Relaxed surfaces of Ba2CdSe3 (Pnma)

Miller indices refer to the conventional cell with roughly a = 9.2 Å, b = 4.5 Å, c = 17.9 Å. A slab's termination, or an adsorbate's site, needn't be the most stable one. Unless it was free, the lattice is the bulk crystal's, which may come from another functional.

A (001) slab (8 Ba, 4 Cd and 12 Se atoms), relaxed in r2SCAN+rVV10 with the first 10 atoms held:
24
Lattice="4.4999 0 0 0 9.2421 0 0 0 32.2557" pbc="T T F"
Ba 1.125 2.401 12.294
Ba 3.375 6.841 13.741
Se 3.375 3.545 14.305
Se 1.125 9.111 14.737
Cd 3.375 1.152 15.4
Ba 1.125 3.915 16.855
Se 3.375 6.363 17.009
Se 3.375 1.742 17.981
Ba 1.125 8.536 18.135
Cd 3.375 5.773 19.589
Se 1.125 7.6 8.042
Ba 3.375 0.749 8.238
Se 1.125 2.921 8.903
Ba 3.375 5.317 9.206
Cd 1.125 8.067 10.623
Se 3.375 0.097 11.404
Se 1.125 5.687 11.729
Se 1.125 4.531 20.321
Se 3.375 8.191 20.644
Ba 3.375 2.18 21.247
Ba 1.125 7.238 22.708
Se 1.125 1.184 23.273
Cd 1.125 3.641 23.898
Se 3.375 5.04 23.855

A (101) slab (16 Ba, 8 Cd and 24 Se atoms), relaxed in r2SCAN+rVV10:
48
Lattice="4.4999 0 0 0 20.1544 0 0 0 34.4911" pbc="T T F"
Ba 3.375 9.338 8.382
Se 1.125 11.392 9.233
Se 1.125 7.304 9.412
Se 1.125 15.33 10.585
Cd 1.125 9.444 11.078
Ba 3.375 17.558 11.133
Ba 3.375 12.89 11.275
Ba 3.375 6.138 11.551
Se 1.125 19.526 12.261
Se 3.375 9.552 12.427
Se 3.375 3.249 12.461
Cd 3.375 0.724 12.936
Cd 1.125 15.353 13.227
Se 1.125 12.777 13.766
Se 1.125 6.505 13.887
Se 3.375 16.503 14.156
Ba 1.125 3.119 14.796
Ba 1.125 9.714 14.975
Cd 3.375 6.356 15.33
Se 3.375 0.686 15.642
Ba 1.125 18.568 15.644
Ba 3.375 13.776 16.086
Se 3.375 8.471 16.907
Se 3.375 4.378 17.02
Se 1.125 15.776 17.472
Se 1.125 11.683 17.584
Ba 1.125 6.378 18.405
Ba 3.375 1.586 18.847
Se 1.125 19.468 18.849
Cd 1.125 13.799 19.161
Ba 3.375 10.441 19.516
Ba 3.375 17.035 19.695
Se 1.125 3.651 20.335
Se 3.375 13.649 20.604
Se 3.375 7.378 20.726
Cd 3.375 4.801 21.264
Cd 1.125 19.43 21.555
Se 1.125 16.905 22.03
Se 1.125 10.603 22.064
Se 3.375 0.628 22.231
Ba 1.125 14.016 22.94
Ba 1.125 7.264 23.216
Ba 1.125 2.597 23.358
Cd 3.375 10.71 23.413
Se 3.375 4.824 23.906
Se 3.375 12.85 25.079
Se 3.375 8.763 25.259
Ba 1.125 10.817 26.109

A (100) slab (16 Ba, 8 Cd and 24 Se atoms), relaxed in r2SCAN+rVV10:
48
Lattice="4.4999 0 0 0 17.9104 0 0 0 37.4931" pbc="T T F"
Ba 3.375 12.538 8.237
Se 1.125 10.221 8.259
Ba 3.375 8.406 9.833
Se 1.125 13.972 9.902
Cd 1.125 11.466 10.729
Se 1.125 7.204 11.654
Se 3.375 10.838 11.931
Ba 3.375 14.382 12.482
Cd 3.375 6.253 12.921
Se 1.125 16.773 12.914
Se 3.375 3.817 13.654
Ba 3.375 0.774 14.24
Ba 1.125 9.609 14.24
Se 1.125 13.019 14.541
Se 3.375 7.598 15.245
Cd 1.125 15.599 15.275
Ba 1.125 4.977 15.691
Se 1.125 1.64 16.496
Se 3.375 16.17 16.617
Ba 3.375 12.823 17.058
Se 1.125 10.239 17.39
Cd 3.375 2.388 17.711
Se 3.375 4.952 18.234
Ba 3.375 8.198 18.552
Ba 1.125 17.153 18.941
Se 1.125 13.907 19.259
Cd 1.125 11.343 19.782
Se 3.375 1.284 20.103
Ba 1.125 3.867 20.435
Se 1.125 7.215 20.876
Se 3.375 10.595 20.997
Ba 3.375 13.933 21.803
Cd 3.375 6.644 22.218
Se 1.125 16.553 22.249
Se 3.375 4.064 22.952
Ba 3.375 0.654 23.253
Ba 1.125 9.729 23.253
Se 1.125 12.773 23.839
Se 3.375 7.818 24.579
Cd 1.125 15.208 24.572
Ba 1.125 5.427 25.011
Se 1.125 1.883 25.562
Se 3.375 16.159 25.839
Cd 3.375 2.511 26.764
Se 3.375 5.017 27.591
Ba 1.125 17.361 27.66
Se 3.375 1.266 29.234
Ba 1.125 3.583 29.256

A (102) slab (32 Ba, 16 Cd and 48 Se atoms), relaxed in r2SCAN+rVV10 with the first 34 atoms held:
96
Lattice="8.9998 0 0 0 25.738 0 0 0 28.7499" pbc="T T F"
Ba 3.375 10.641 12.317
Ba 7.875 10.641 12.317
Se 3.375 14.16 12.324
Se 7.875 14.16 12.324
Ba 1.125 23.64 12.443
Ba 5.625 23.64 12.443
Ba 1.125 6.373 12.517
Ba 5.625 6.373 12.517
Se 1.125 17.714 12.604
Se 5.625 17.714 12.604
Se 3.375 8.024 14.331
Se 7.875 8.024 14.331
Ba 3.375 19.365 14.419
Ba 7.875 19.365 14.419
Ba 3.375 2.098 14.493
Ba 7.875 2.098 14.493
Se 1.125 11.578 14.612
Se 5.625 11.578 14.612
Ba 1.125 15.097 14.619
Ba 5.625 15.097 14.619
Se 1.125 21.709 15.122
Se 5.625 21.709 15.122
Se 1.125 25.615 15.141
Se 5.625 25.615 15.141
Se 1.125 4.421 15.357
Se 5.625 4.421 15.357
Cd 3.375 5.804 15.773
Cd 7.875 5.804 15.773
Cd 3.375 12.038 15.981
Cd 7.875 12.038 15.981
Se 1.125 17.856 16.508
Se 5.625 17.856 16.508
Ba 1.125 8.801 16.652
Ba 5.625 8.801 16.652
Se 7.875 1.752 7.975
Se 1.172 5.146 8.177
Se 5.578 5.146 8.177
Ba 7.875 12.989 8.311
Ba 3.375 21.223 8.351
Ba 7.875 21.312 8.474
Ba 1.139 8.372 8.585
Ba 5.611 8.372 8.585
Se 1.052 15.117 8.703
Se 5.698 15.117 8.703
Se 1.113 19.095 8.683
Se 5.636 19.095 8.683
Se 1.106 23.612 8.78
Se 5.644 23.612 8.78
Cd 7.875 25.208 9.102
Cd 7.875 5.253 9.447
Cd 3.375 24.593 9.482
Cd 3.375 5.367 9.56
Se 1.053 11.162 10
Se 5.697 11.162 10
Ba 3.375 16.849 10.086
Ba 1.02 2.247 10.205
Ba 5.73 2.247 10.205
Ba 7.875 16.957 10.196
Se 7.875 7.817 10.525
Se 3.375 7.896 10.578
Cd 1.211 13.714 10.871
Cd 5.539 13.714 10.871
Cd 1.139 19.897 11.178
Cd 5.61 19.897 11.178
Se 3.375 0.25 11.611
Se 3.375 21.379 11.6
Se 7.875 21.333 11.671
Se 7.875 0.113 11.756
Se 3.375 4.041 11.849
Se 7.875 4.063 11.85
Se 3.375 14.539 16.746
Ba 3.375 23.463 16.722
Ba 7.875 23.446 16.823
Se 7.875 14.542 17.048
Cd 1.16 20.398 17.471
Cd 5.59 20.398 17.471
Cd 1.043 0.669 17.682
Cd 5.707 0.669 17.682
Se 7.875 2.229 18.012
Se 3.375 6.678 18.241
Se 7.875 6.694 18.239
Se 3.375 10.648 18.199
Se 7.875 10.724 18.246
Se 3.375 2.095 18.357
Ba 1.112 4.487 18.525
Ba 5.638 4.487 18.525
Ba 7.875 17.463 18.515
Ba 3.375 17.261 18.633
Ba 1.297 13.011 18.836
Ba 5.453 13.011 18.836
Se 3.375 20.652 18.829
Se 7.875 20.651 18.766
Se 1.128 24.213 19.047
Se 5.621 24.213 19.047
Se 3.375 14.74 20.51
Ba 3.375 25.457 20.54
